Relaxed structures from a DFT study of the asymmetric 50.1° grain boundary (2 -3 0)/(-2 8 -7) (Σ39) in L12 Ni3Si

They can include metastable forms and reference structures, such as a clean host or a free molecule. Learned potentials proposed many of the starting structures, and made any amorphous part.

A form of the boundary (297 Ni and 99 Si atoms), relaxed in r2SCAN:
396
Lattice="10.3924 0 -0.0052 -3.4641 12.4901 0.0126 4.9133 -0.9647 32.1974" pbc="T T T"
Ni 0 0 0
Ni 6.934 0.019 0.004
Si 1.72 6.239 0.009
Ni 3.471 10.115 0.413
Ni 6.932 10.099 0.426
Ni 1.73 3.849 0.495
Ni 5.197 3.825 0.511
Ni 8.656 3.833 0.505
Ni -0.007 10.083 0.464
Ni 0.001 7.669 0.932
Si 1.717 1.433 0.978
Si 5.2 1.45 0.982
Si 8.667 1.436 0.992
Ni 3.453 7.739 0.999
Ni 6.945 7.714 0.97
Ni -0.006 5.265 1.442
Ni 3.479 5.316 1.363
Ni 6.919 5.289 1.446
Ni -1.741 11.544 1.439
Ni 1.738 11.54 1.423
Ni 5.204 11.54 1.44
Ni 0.009 2.839 1.947
Si -1.728 9.141 1.912
Si 1.74 9.133 1.88
Si 5.193 9.126 1.877
Ni 3.44 2.935 1.995
Ni 6.932 2.902 1.985
Ni 3.466 0.511 2.397
Ni 6.931 0.492 2.411
Ni 1.74 6.708 2.394
Ni 8.642 6.707 2.387
Ni 5.209 6.752 2.379
Ni 10.369 0.43 2.547
Ni 3.462 10.537 2.826
Ni 6.934 10.479 2.795
Si 1.719 4.324 2.884
Si 5.219 4.299 2.913
Si 8.646 4.315 2.875
Ni 0.017 10.612 2.872
Ni -0.009 8.203 3.277
Ni 1.734 1.877 3.419
Ni 5.189 1.932 3.389
Ni 8.642 1.952 3.427
Ni 3.455 8.085 3.444
Ni 6.968 8.135 3.434
Ni 3.53 5.635 3.74
Ni -0.014 5.807 3.822
Si -1.676 12.001 3.828
Si 1.737 12.047 3.819
Ni 6.851 5.698 3.865
Si 5.088 12.039 3.862
Ni 1.748 9.577 4.236
Ni 5.157 9.566 4.246
Ni 0.027 3.391 4.301
Ni -1.675 9.698 4.354
Ni 6.814 3.325 4.527
Ni 3.482 3.356 4.459
Si 5.242 7.182 4.733
Si 8.743 7.301 4.69
Ni 6.921 0.962 4.848
Si 1.682 7.185 4.77
Ni 3.531 0.929 4.879
Ni 6.846 11.219 5.036
Ni 10.287 1.093 5.068
Ni 8.665 4.759 5.175
Ni 3.341 11.098 5.237
Ni 1.667 4.853 5.253
Ni 0.195 11.073 5.323
Si 1.732 2.314 5.672
Ni 5.234 4.775 5.657
Ni 0.072 8.564 5.675
Si 8.649 2.525 5.776
Ni 6.995 8.908 5.803
Si 4.972 2.412 5.925
Ni 3.37 8.764 5.894
Ni 3.407 6.312 5.964
Ni 7.269 6.456 6.128
Ni 1.762 -0.126 6.177
Ni -0.214 6.217 6.272
Si 5.103 10.273 6.361
Ni 5.376 0.109 6.519
Ni 8.493 0.112 6.602
Ni 0.038 3.771 6.746
Si 1.542 9.936 6.745
Ni 5.225 7.618 6.945
Ni -1.315 10.062 6.934
Ni 2.931 3.689 6.983
Ni 6.847 2.08 7.07
Ni 1.682 7.544 7.237
Ni 3.432 1.25 7.39
Ni 7.86 4.343 7.436
Ni 6.953 11.008 7.356
Ni 1.033 1.649 7.714
Si 1.556 5.285 7.706
Si 5.896 5.583 7.681
Ni 3.338 10.877 7.762
Ni -0.695 7.962 7.921
Si 7.466 8.742 8.017
Ni 9.059 2.278 8.082
Ni 5.022 3.609 8.061
Ni 0.508 11.418 8.07
Ni 3.642 6.004 8.208
Ni 5.278 9.459 8.415
Ni 7.819 6.57 8.537
Si -1.678 12.003 8.548
Si 7.499 0.605 8.712
Ni 10.035 5.712 8.673
Si 3.383 8.232 8.714
Ni 9.87 0.208 8.861
Ni 5.352 1.444 8.892
Ni 1.322 9.207 9.038
Si 3 2.601 9.178
Ni 0.742 3.497 9.192
Ni 5.561 7.236 9.295
Ni -1.034 9.813 9.366
Si 8.831 4.055 9.55
Ni 6.598 4.853 9.728
Ni 1.795 6.678 9.728
Ni 7.065 10.491 9.678
Ni 4.75 11.246 9.81
Ni 2.357 11.822 9.829
Ni 3.543 0.346 9.97
Ni 1.304 1.221 10.135
Ni 7.125 2.56 10.164
Si 4.443 5.487 10.165
Si -0.377 7.521 10.151
Ni 7.63 8.214 10.326
Ni 9.448 1.948 10.432
Ni 4.817 3.314 10.57
Ni 3.142 9.675 10.607
Ni 2.522 4.384 10.69
Si 5.416 9.058 10.713
Si 0.675 10.607 10.81
Ni 8.383 5.982 10.942
Ni 0.237 5.127 10.991
Ni 8.784 11.456 11.038
Si 9.946 -0.277 11.206
Ni 7.62 0.48 11.286
Ni 3.675 7.412 11.276
Si 5.351 1.177 11.376
Ni 6.086 6.632 11.489
Ni 1.337 8.337 11.54
Ni 3.002 2.114 11.596
Si 11.114 2.94 11.744
Ni 9.394 9.157 11.742
Ni 8.729 3.732 11.88
Ni 7.108 9.953 12.031
Si 6.473 4.427 12.09
Ni 4.758 10.751 12.185
Ni 2.447 11.485 12.233
Ni 4.186 5.233 12.349
Si 1.891 6.123 12.343
Ni 3.612 -0.109 12.411
Ni 11.658 0.713 12.584
Ni 9.978 6.916 12.55
Ni 9.326 1.487 12.789
Ni 7.016 2.26 12.788
Si 7.699 7.73 12.763
Ni 5.321 8.474 12.934
Ni 4.731 3.004 13.047
Si 3.035 9.263 13.018
Ni 2.405 3.862 13.186
Ni 0.712 10.102 13.186
Ni 10.484 4.662 13.377
Ni 8.175 5.507 13.447
Si 8.816 10.935 13.405
Ni 6.492 11.726 13.581
Si 7.639 0.021 13.701
Ni 5.355 0.79 13.839
Ni 5.873 6.256 13.794
Ni 3.573 7.062 13.821
Si 3.015 1.62 14.014
Ni 1.297 7.873 13.994
Ni 11.094 2.435 14.191
Ni 9.384 8.677 14.175
Si 8.795 3.24 14.329
Ni 7.064 9.462 14.376
Ni 6.504 4.007 14.465
Ni 4.77 10.246 14.549
Ni 2.46 11.03 14.631
Si 4.173 4.789 14.694
Ni 1.871 5.618 14.789
Ni 0.151 11.855 14.811
Ni 11.696 0.184 14.985
Si 9.956 6.42 14.961
Ni 7.659 7.223 15.138
Ni 9.388 0.982 15.175
Ni 7.085 1.777 15.246
Si 5.332 8.013 15.336
Ni 4.768 2.567 15.443
Ni 3.037 8.794 15.462
Ni 2.447 3.376 15.611
Si 0.725 9.611 15.613
Ni 10.539 4.196 15.795
Ni 8.797 10.424 15.79
Ni 8.229 4.992 15.917
Si 6.485 11.232 15.97
Ni 7.645 -0.468 16.1
Ni 5.913 5.777 16.1
Si 5.356 0.294 16.235
Ni 3.612 6.534 16.288
Ni 3.045 1.102 16.415
Ni 1.303 7.33 16.41
Si 11.116 1.915 16.592
Ni 9.395 8.15 16.593
Ni 8.804 2.731 16.743
Ni 7.074 8.959 16.762
Si 6.509 3.512 16.868
Ni 4.757 9.748 16.959
Ni 2.454 10.543 17.03
Ni 4.183 4.302 17.067
Si 1.886 5.105 17.243
Ni 0.145 11.341 17.22
Ni 11.69 -0.33 17.394
Ni 9.971 5.908 17.416
Si 7.669 6.736 17.511
Ni 9.381 0.495 17.574
Ni 7.072 1.28 17.656
Ni 5.338 7.518 17.74
Ni 4.777 2.063 17.829
Si 3.047 8.285 17.876
Ni 2.458 2.848 18.03
Ni 0.748 9.09 18.014
Ni 10.545 3.652 18.211
Si 8.827 9.905 18.191
Ni 8.268 4.464 18.383
Ni 5.969 5.27 18.411
Ni 6.486 10.735 18.366
Si 4.203 11.505 18.504
Ni 5.349 -0.2 18.624
Si 3.025 0.591 18.8
Ni 3.666 6.019 18.758
Ni 1.357 6.863 18.828
Ni 11.13 1.424 19.019
Ni 9.436 7.663 19.019
Si 8.807 2.262 19.187
Ni 7.11 8.521 19.158
Ni 6.52 3.051 19.271
Si 4.143 3.796 19.441
Ni 4.825 9.265 19.417
Ni 2.515 10.039 19.415
Ni 0.184 10.813 19.621
Ni 1.864 4.609 19.655
Ni 8.23 11.635 19.793
Si 9.951 5.402 19.862
Ni 7.655 6.292 19.856
Ni 9.395 0.04 19.972
Ni 7.084 0.775 20.019
Si 5.369 7.098 20.115
Ni 4.734 1.573 20.173
Ni 3.112 7.793 20.325
Ni 2.448 2.368 20.463
Si 0.728 8.585 20.461
Ni 8.84 9.411 20.609
Ni 10.505 3.188 20.664
Ni 5.756 4.894 20.716
Si 6.49 10.348 20.829
Ni 8.167 4.114 20.929
Ni 4.221 11.046 20.919
Si 1.895 11.802 20.999
Ni 3.057 0.07 21.166
Ni 11.605 6.398 21.214
Ni 3.458 5.544 21.263
Si 11.166 0.918 21.394
Si 6.426 2.467 21.491
Ni 9.32 7.141 21.515
Ni 8.7 1.851 21.598
Ni 7.024 8.211 21.635
Ni 2.394 9.578 21.773
Ni 4.211 3.312 21.879
Si 7.399 6.038 22.039
Ni 4.717 8.966 22.04
Si 12.218 4.005 22.054
Ni 10.537 10.305 22.07
Ni 8.298 11.179 22.235
Ni 9.485 -0.297 22.376
Ni 7.092 0.279 22.394
Ni 4.777 1.035 22.527
Ni 10.046 4.847 22.477
Ni 5.244 6.672 22.477
Si 3.01 7.471 22.655
Ni 12.876 1.712 22.838
Ni 6.281 4.289 22.91
Ni 11.1 8.029 23.013
Si 8.842 8.924 23.027
Ni 10.519 2.318 23.167
Ni 6.489 10.082 23.313
Ni 1.972 11.318 23.343
Si 8.459 3.293 23.491
Ni 1.807 5.813 23.531
Si 4.343 10.92 23.493
Si 13.519 -0.478 23.656
Ni 4.023 4.956 23.668
Ni 6.563 2.067 23.79
Ni 8.2 5.521 23.997
Ni 11.334 0.107 24.134
Ni 6.819 7.917 24.144
Ni 2.782 9.248 24.123
Si 4.375 2.784 24.188
Ni 12.537 3.563 24.284
Ni 8.504 0.649 24.443
Si 5.945 5.942 24.524
Si 10.285 6.241 24.499
Ni 10.808 9.876 24.491
Ni 4.889 0.517 24.848
Ni 3.982 7.182 24.769
Ni 8.41 10.275 24.814
Ni 10.16 3.982 24.968
Ni 4.995 9.445 25.135
Ni 8.911 7.837 25.222
Ni 13.157 1.463 25.271
Ni 6.617 3.907 25.26
Si 10.299 1.59 25.459
Ni 11.803 7.755 25.459
Ni 3.349 11.414 25.602
Ni 6.465 11.416 25.686
Si 6.738 1.252 25.844
Ni 12.056 5.309 25.932
Ni 10.08 11.652 26.028
Ni 4.572 5.07 26.076
Ni 8.434 5.213 26.241
Ni 8.471 2.761 26.31
Si 6.87 9.113 26.28
Ni 4.846 2.617 26.402
Si 3.192 9.001 26.429
Ni 11.77 2.962 26.53
Ni 6.608 6.75 26.547
Si 10.11 9.211 26.533
Ni 11.647 0.452 26.882
Ni 8.5 0.428 26.968
Ni 10.175 6.672 26.951
Ni 3.176 6.767 27.029
Ni 1.555 10.433 27.137
Ni 4.996 0.306 27.169
Ni 8.311 10.596 27.326
Si 10.159 4.34 27.435
Ni 4.921 10.564 27.356
Si 3.099 4.225 27.514
Si 6.6 4.344 27.472
Ni 5.027 8.2 27.678
Ni 8.36 8.169 27.746
Ni 13.517 1.827 27.851
Ni 11.815 8.134 27.904
Ni 10.093 1.948 27.968
Ni 6.684 1.959 27.959
Si 6.753 -0.514 28.343
Ni 4.99 5.827 28.34
Si 10.104 -0.522 28.386
Si 13.518 -0.475 28.377
Ni 11.855 5.719 28.383
Ni 8.312 5.89 28.465
Ni 4.874 3.39 28.77
Ni 8.387 3.44 28.76
Ni 3.199 9.573 28.777
Ni 6.653 9.594 28.816
Ni 10.107 9.649 28.786
Ni 11.85 3.323 28.928
Ni 11.824 0.914 29.332
Si 3.196 7.21 29.33
Si 6.623 7.227 29.292
Si 10.123 7.201 29.321
Ni 4.908 1.046 29.409
Ni 8.38 0.989 29.379
Ni 1.473 11.096 29.658
Ni 3.2 4.818 29.817
Ni 6.632 4.774 29.826
Ni 10.102 4.817 29.811
Ni 4.91 11.033 29.793
Ni 8.375 11.014 29.808
Ni 4.91 8.623 30.219
Ni 8.402 8.59 30.21
Si 6.649 2.399 30.327
Si 10.101 2.392 30.325
Si 13.569 2.384 30.292
Ni 11.833 8.687 30.258
Ni 6.638 -0.014 30.765
Ni 10.104 -0.015 30.782
Ni 13.583 -0.019 30.766
Ni 4.922 6.237 30.759
Ni 8.363 6.209 30.842
Ni 11.848 6.261 30.763
Ni 4.897 3.811 31.235
Ni 8.389 3.786 31.206
Si 3.174 10.089 31.213
Si 6.642 10.075 31.223
Si 10.124 10.092 31.227
Ni 11.841 3.856 31.273
Ni 11.849 1.442 31.741
Ni 3.186 7.693 31.7
Ni 6.644 7.7 31.694
Ni 10.111 7.677 31.71
Ni 4.909 1.426 31.779
Ni 8.37 1.41 31.791
Si 3.181 5.28 32.197
Si 10.121 5.287 32.196
Ni 4.908 11.506 32.201

A form of the boundary (294 Ni and 98 Si atoms), relaxed in r2SCAN:
392
Lattice="10.3924 0 -0.0043 -3.4641 12.4901 0.0012 4.8508 3.6932 31.8972" pbc="T T T"
Si 1.73 0 0.001
Si 5.196 0 0
Si 8.663 0 -0.005
Ni 0.002 6.237 0.001
Ni 3.464 6.245 0
Ni 6.926 6.253 -0.004
Ni 1.733 10.07 0.443
Ni 5.195 10.074 0.444
Ni 0.002 3.846 0.534
Ni 3.46 3.846 0.541
Ni 6.935 3.862 0.496
Ni -1.734 10.08 0.451
Si -1.73 7.677 0.932
Si 1.737 7.682 0.947
Si 5.187 7.677 0.935
Ni -0.003 1.443 0.984
Ni 3.465 1.446 0.975
Ni 6.929 1.477 1.008
Ni 0.001 11.527 1.409
Ni 3.464 11.541 1.379
Ni 6.923 11.52 1.417
Ni 1.739 5.29 1.47
Ni 5.187 5.277 1.458
Ni 8.668 5.287 1.478
Ni 0.003 9.12 1.894
Ni 3.467 9.136 1.903
Ni 6.919 9.089 1.863
Si 1.735 2.895 1.965
Si 5.197 2.89 1.964
Si 8.662 2.888 1.953
Ni 1.739 0.489 2.393
Ni 5.196 0.489 2.397
Ni 8.651 0.488 2.403
Ni 0.007 6.732 2.423
Ni 3.455 6.734 2.391
Ni 6.936 6.706 2.415
Si -1.735 10.561 2.825
Si 1.724 10.564 2.814
Si 5.191 10.567 2.837
Ni 6.915 4.291 2.897
Ni 0.037 4.355 2.94
Ni 3.447 4.383 3.024
Ni 3.477 1.956 3.334
Ni 5.179 8.131 3.35
Ni 8.668 8.163 3.334
Ni 10.388 1.929 3.388
Ni 1.736 8.167 3.351
Ni 6.92 1.903 3.476
Ni 3.445 11.936 3.739
Si 5.212 5.759 3.795
Ni -0.014 12.019 3.821
Ni 6.951 12.019 3.796
Si 1.716 5.765 3.907
Si 8.695 5.784 3.891
Ni 6.897 9.606 4.211
Ni 8.712 3.419 4.32
Ni 0 9.606 4.281
Ni 1.706 3.325 4.396
Ni 5.184 3.397 4.434
Ni 3.489 9.561 4.361
Si 1.686 0.975 4.819
Si 5.146 0.951 4.802
Si 8.711 0.956 4.784
Ni 3.403 7.113 4.816
Ni 6.954 7.235 4.807
Ni -0.005 7.236 4.877
Ni -1.768 10.983 5.197
Ni 1.736 10.989 5.209
Ni 5.216 11.094 5.198
Ni 6.987 4.848 5.266
Ni 0.092 4.838 5.422
Ni 3.43 2.268 5.713
Ni 3.252 4.718 5.659
Si 1.75 8.644 5.677
Si 5.151 8.609 5.703
Si 8.641 8.653 5.702
Ni 10.322 2.39 5.865
Ni 7.119 2.515 5.876
Ni 3.447 12.564 6.025
Ni 5.153 6.138 6.114
Ni -0.174 12.464 6.227
Ni 6.998 12.45 6.216
Ni 8.675 6.247 6.348
Ni 1.667 6.425 6.468
Ni 6.833 9.923 6.577
Si 5.296 3.874 6.696
Si 8.737 3.944 6.73
Ni -0.076 10.077 6.688
Ni 3.685 10.249 6.833
Si 1.503 3.788 7.001
Ni 5.369 1.613 7.144
Ni 6.756 7.586 7.183
Ni 3.623 7.752 7.232
Ni 8.665 1.205 7.265
Si 1.626 11.722 7.281
Ni 1.631 1.463 7.412
Ni -0.323 7.812 7.455
Ni 6.952 5.256 7.713
Ni 8.44 11.165 7.721
Si 5.602 11.505 7.756
Ni 3.429 3.096 7.856
Ni 1.73 9.197 7.872
Ni 0.066 5.285 8.003
Ni 10.027 2.819 8.338
Ni 7.445 3.014 8.448
Si 5.015 6.324 8.372
Ni 3.461 12.361 8.409
Ni 2.92 5.424 8.46
Si 8.033 8.842 8.457
Ni 5.511 9.386 8.528
Ni 0.24 13.274 8.527
Si 1.479 7.107 8.684
Ni 5.271 4.034 8.984
Ni 7.01 12.886 9.049
Si 3.374 10.16 9.146
Ni 8.809 6.637 9.248
Ni 1.182 11.125 9.328
Ni 1.562 3.564 9.543
Si -1.14 11.923 9.533
Si 8.335 1.22 9.608
Ni 6.468 7.407 9.618
Ni -0.617 9.566 9.6
Ni 5.82 1.728 9.723
Ni 3.901 7.977 9.693
Si 9.205 4.36 9.886
Si 3.662 2.657 10.035
Ni 7.464 10.486 10.072
Ni 5.2 11.364 10.127
Ni 7.032 5.074 10.223
Ni 1.633 8.888 10.225
Ni 4.629 5.79 10.514
Ni 1.847 1.31 10.72
Ni 2.947 12.078 10.706
Ni 10.036 2.274 10.815
Ni 2.224 6.581 10.759
Si -0.014 7.382 10.854
Ni 0.66 12.903 10.852
Ni 7.628 2.868 11.023
Ni 8.19 8.294 10.978
Si 5.805 9.041 11.103
Ni 5.335 3.575 11.375
Ni 10.94 4.961 11.366
Ni 3.613 9.824 11.403
Ni 2.931 4.369 11.472
Si 7.028 12.327 11.606
Ni 8.747 5.984 11.681
Si 1.307 10.701 11.673
Ni 9.321 11.398 11.654
Ni 4.786 13.108 11.858
Ni 6.462 6.8 11.957
Ni 4.153 7.56 12.101
Si 2.419 13.874 12.153
Ni 10.034 9.199 12.278
Ni 3.546 2.181 12.363
Si 11.662 2.972 12.417
Ni 1.943 8.381 12.484
Ni 9.254 3.772 12.584
Ni 7.629 10.001 12.566
Si 7.008 4.598 12.713
Ni 5.372 10.874 12.657
Ni 4.725 5.343 12.946
Ni 3.054 11.618 13.03
Si 2.439 6.133 13.094
Ni 10.55 6.91 13.122
Ni 0.657 12.408 13.185
Ni 8.736 13.199 13.154
Ni 9.932 1.544 13.29
Si 8.171 7.766 13.32
Ni 7.58 2.296 13.504
Ni 5.854 8.598 13.519
Ni 5.29 3.116 13.772
Si 3.59 9.381 13.784
Ni 2.999 3.955 13.918
Ni 11.076 4.718 13.933
Ni 1.242 10.177 13.964
Si 9.329 10.953 14.047
Ni 8.753 5.577 14.125
Ni 7.043 11.785 14.142
Ni 6.431 6.347 14.367
Si 4.751 12.596 14.352
Ni 4.113 7.136 14.507
Ni 2.416 13.375 14.565
Ni 9.85 8.704 14.686
Si 0.11 14.185 14.724
Ni 11.665 2.474 14.771
Ni 1.764 7.922 14.812
Si 9.333 3.283 14.929
Ni 7.58 9.54 14.983
Ni 7.039 4.086 15.118
Ni 5.296 10.37 15.119
Si 4.726 4.888 15.347
Ni 2.995 11.135 15.389
Ni 2.391 5.703 15.507
Si 10.472 6.469 15.57
Ni 0.707 11.955 15.562
Ni 8.785 12.739 15.588
Ni 6.456 13.538 15.725
Ni 8.17 7.298 15.768
Ni 7.615 1.846 15.95
Si 5.883 8.091 15.95
Ni 3.609 8.885 16.126
Ni 5.323 2.645 16.169
Ni 2.994 3.444 16.306
Ni 11.072 4.228 16.332
Si 1.307 9.715 16.325
Ni 9.388 10.48 16.387
Ni 8.784 5.048 16.505
Si 7.053 11.295 16.547
Ni 6.483 5.813 16.775
Ni 4.74 12.097 16.776
Ni 4.199 6.643 16.911
Si 2.446 12.9 16.965
Ni 10.015 8.261 17.082
Ni 0.114 13.71 17.123
Si 11.669 1.998 17.17
Ni 1.929 7.479 17.208
Ni 9.363 2.808 17.33
Ni 7.666 9.047 17.387
Si 7.028 3.587 17.542
Ni 5.348 9.836 17.527
Ni 4.736 4.398 17.752
Si 2.45 5.23 17.847
Ni 3.026 10.606 17.769
Ni 10.537 6.006 17.93
Ni 0.703 11.466 17.961
Ni 8.78 12.228 17.976
Si 8.189 6.802 18.11
Ni 6.489 13.068 18.122
Ni 5.926 7.586 18.375
Ni 4.199 13.887 18.39
Si 3.608 8.417 18.574
Ni 1.847 14.639 18.604
Ni 3.043 2.985 18.74
Ni 11.122 3.776 18.709
Ni 1.229 9.274 18.772
Si 9.34 10.051 18.8
Ni 8.725 4.565 18.864
Ni 7.054 10.84 18.948
Ni 6.407 5.309 19.237
Si 4.771 11.585 19.182
Ni 4.15 6.182 19.328
Ni 2.525 12.411 19.31
Ni 9.837 7.803 19.41
Si 0.117 13.211 19.477
Ni 8.233 14.002 19.531
Ni 1.746 6.984 19.616
Si 9.36 2.309 19.741
Ni 7.626 8.624 19.793
Ni 5.317 9.383 19.937
Ni 6.993 3.075 20.036
Ni 2.458 4.785 20.24
Si 10.472 5.482 20.221
Ni 3.033 10.199 20.213
Si 4.752 3.856 20.288
Ni 8.848 11.814 20.422
Ni 8.167 6.36 20.491
Ni 0.839 11.222 20.528
Ni 6.444 12.608 20.519
Si 5.974 7.143 20.792
Ni 3.589 7.889 20.917
Ni 4.151 13.316 20.871
Ni 11.119 3.28 21.042
Si 11.793 8.801 21.04
Ni 9.555 9.602 21.135
Ni 1.743 13.909 21.079
Ni 8.832 4.106 21.188
Ni 9.932 14.873 21.174
Ni 7.15 10.393 21.381
Ni 10.146 7.295 21.669
Ni 4.747 11.109 21.671
Ni 6.579 4.82 21.767
Ni 4.315 5.697 21.822
Si 8.118 13.526 21.859
Si 2.574 11.823 22.008
Ni 7.878 8.206 22.201
Ni 5.959 14.455 22.171
Ni 12.396 6.618 22.294
Ni 5.311 8.776 22.277
Si 3.444 14.963 22.286
Si 12.919 4.26 22.361
Ni 10.217 12.619 22.352
Ni 10.597 5.059 22.566
Ni 2.97 9.546 22.646
Si 8.405 6.023 22.748
Ni 4.769 3.297 22.845
Ni 6.508 12.15 22.91
Si 10.3 9.076 23.21
Ni 11.539 2.909 23.367
Ni 6.268 6.797 23.366
Si 3.746 7.342 23.437
Ni 8.859 10.76 23.434
Ni 4.334 13.169 23.446
Ni 8.318 3.823 23.485
Si 6.764 9.859 23.522
Ni 1.752 13.364 23.556
Ni 11.713 10.898 23.891
Ni 10.049 6.986 24.022
Ni 8.35 13.088 24.038
Si 6.177 4.678 24.138
Ni 3.339 5.018 24.173
Ni 4.827 10.927 24.181
Ni 12.102 8.372 24.439
Ni 10.148 14.72 24.482
Si 10.153 4.461 24.613
Ni 3.114 14.978 24.629
Ni 8.156 8.431 24.662
Ni 5.023 8.597 24.711
Ni 6.41 14.571 24.75
Si 10.276 12.395 24.893
Ni 8.094 5.934 25.061
Ni 11.855 6.107 25.206
Si 3.042 12.239 25.164
Si 6.483 12.31 25.198
Ni 4.946 6.261 25.317
Ni 10.113 9.759 25.427
Ni 3.104 9.936 25.546
Ni 4.781 3.733 25.678
Ni 11.953 3.719 25.667
Ni 6.626 10.045 25.78
Ni 8.332 3.619 25.869
Ni 4.66 13.668 26.018
Ni 1.457 13.793 26.029
Si 3.138 7.53 26.192
Si 10.03 7.539 26.217
Si 6.628 7.574 26.192
Ni 8.527 11.466 26.235
Ni 8.35 13.915 26.182
Ni 11.687 11.346 26.472
Ni 4.792 11.335 26.628
Ni 6.563 5.09 26.696
Ni 10.043 5.194 26.685
Ni 13.547 5.2 26.697
Ni 11.784 8.947 27.017
Ni 4.825 8.948 27.087
Ni 8.376 9.07 27.078
Si 3.068 15.227 27.11
Si 6.633 15.232 27.092
Si 10.093 15.208 27.075
Ni 8.29 6.623 27.533
Ni 6.595 12.786 27.46
Ni 10.073 12.858 27.498
Ni 11.779 6.577 27.613
Ni 3.067 12.764 27.574
Ni 4.882 6.577 27.683
Si 3.085 10.399 28.003
Si 10.063 10.418 27.987
Ni 4.828 4.164 28.098
Ni 11.793 4.164 28.073
Si 6.567 10.424 28.099
Ni 8.334 4.247 28.155
Ni 4.859 14.281 28.418
Ni 10.043 8.017 28.543
Ni 6.6 8.052 28.545
Ni 1.391 14.254 28.506
Ni 3.111 8.02 28.56
Ni 8.302 14.227 28.56
Ni 8.332 11.8 28.87
Ni 11.742 11.828 28.954
Ni 4.864 11.893 28.997
Si 6.588 5.616 29.057
Si 10.055 5.619 29.08
Si 13.514 5.623 29.069
Ni 8.324 9.449 29.503
Ni 4.843 9.477 29.48
Ni 11.772 9.451 29.471
Ni 3.128 15.696 29.492
Ni 6.583 15.694 29.498
Ni 10.04 15.694 29.501
Si 3.117 13.295 29.941
Si 6.582 13.293 29.93
Si 10.044 13.288 29.929
Ni 8.312 7.048 29.991
Ni 4.86 7.094 30.031
Ni 11.776 7.063 30
Ni 3.111 10.896 30.416
Ni 6.592 10.907 30.436
Ni 10.04 10.894 30.424
Ni 8.315 4.642 30.515
Ni 4.856 4.664 30.478
Ni 11.778 4.657 30.485
Si 10.042 8.501 30.947
Ni 4.85 14.706 30.886
Ni 8.314 14.737 30.919
Ni 11.782 14.74 30.91
Si 6.592 8.506 30.959
Si 13.509 8.506 30.962
Ni 13.513 6.103 31.444
Ni 4.845 12.321 31.398
Ni 8.319 12.337 31.353
Ni 11.777 12.337 31.36
Ni 6.584 6.109 31.451
Ni 10.046 6.113 31.451
